Relaxed crystal structures

CsNiInF6 (Imma), relaxed in r2SCAN+U:
{"group": "Imma", "cell": {"a": 7.44, "b": 7.725, "c": 10.626}, "sites": [["Cs", "4e", 0, 0.25, 0.5953], ["Ni", "4c", 0.25, 0.25, 0.25], ["In", "4a", 0, 0, 0], ["F", "4e", 0, 0.25, 0.3087], ["F", "4e", 0, 0.25, 0.9192], ["F", "16j", 0.2053, 0.0623, 0.1214]]}

SrNiF4 (Cmc21), relaxed in r2SCAN+U:
{"group": "Cmc2_1", "cell": {"a": 4, "b": 14.393, "c": 5.588}, "sites": [["Sr", "4a", 0, 0.1558, 0], ["Ni", "4a", 0, 0.4129, 0.0545], ["F", "4a", 0, 0.0863, 0.5695], ["F", "4a", 0, 0.2962, 0.2499], ["F", "4a", 0, 0.3364, 0.7624], ["F", "4a", 0, 0.4656, 0.3906]]}

RbNiCoF6 (Imma), relaxed in r2SCAN+U:
{"group": "Imma", "cell": {"a": 7.198, "b": 7.274, "c": 10.142}, "sites": [["Rb", "4e", 0, 0.25, 0.6152], ["Ni", "4c", 0.25, 0.25, 0.25], ["Co", "4a", 0, 0, 0], ["F", "4e", 0, 0.25, 0.3272], ["F", "4e", 0, 0.25, 0.9284], ["F", "16j", 0.1924, 0.0498, 0.1218]]}

MgNi2F6 (P-31m), relaxed in r2SCAN+U:
{"group": "P-31m", "cell": {"a": 5.041, "c": 4.436}, "sites": [["Mg", "1a", 0, 0, 0], ["Ni", "2d", "1/3", "2/3", 0.5], ["F", "6k", 0.3305, 0, 0.2554]]}

MgNi2F6 (P42/mnm), relaxed in r2SCAN+U:
{"group": "P4_2/mnm", "cell": {"a": 4.65, "c": 9.203}, "sites": [["Mg", "2a", 0, 0, 0], ["Ni", "4e", 0, 0, 0.3333], ["F", "4f", 0.3013, 0.3013, 0], ["F", "8j", 0.3041, 0.3041, 0.3353]]}

NiTiTeO6 (P42nm), relaxed in r2SCAN:
{"group": "P4_2nm", "cell": {"a": 4.635, "c": 8.96}, "sites": [["Ni", "2a", 0, 0, 0], ["Ti", "2a", 0, 0, 0.3243], ["Te", "2a", 0, 0, 0.6651], ["O", "4c", 0.312, 0.312, 0.0002], ["O", "4c", 0.3027, 0.3027, 0.3232], ["O", "4c", 0.2952, 0.2952, 0.6722]]}
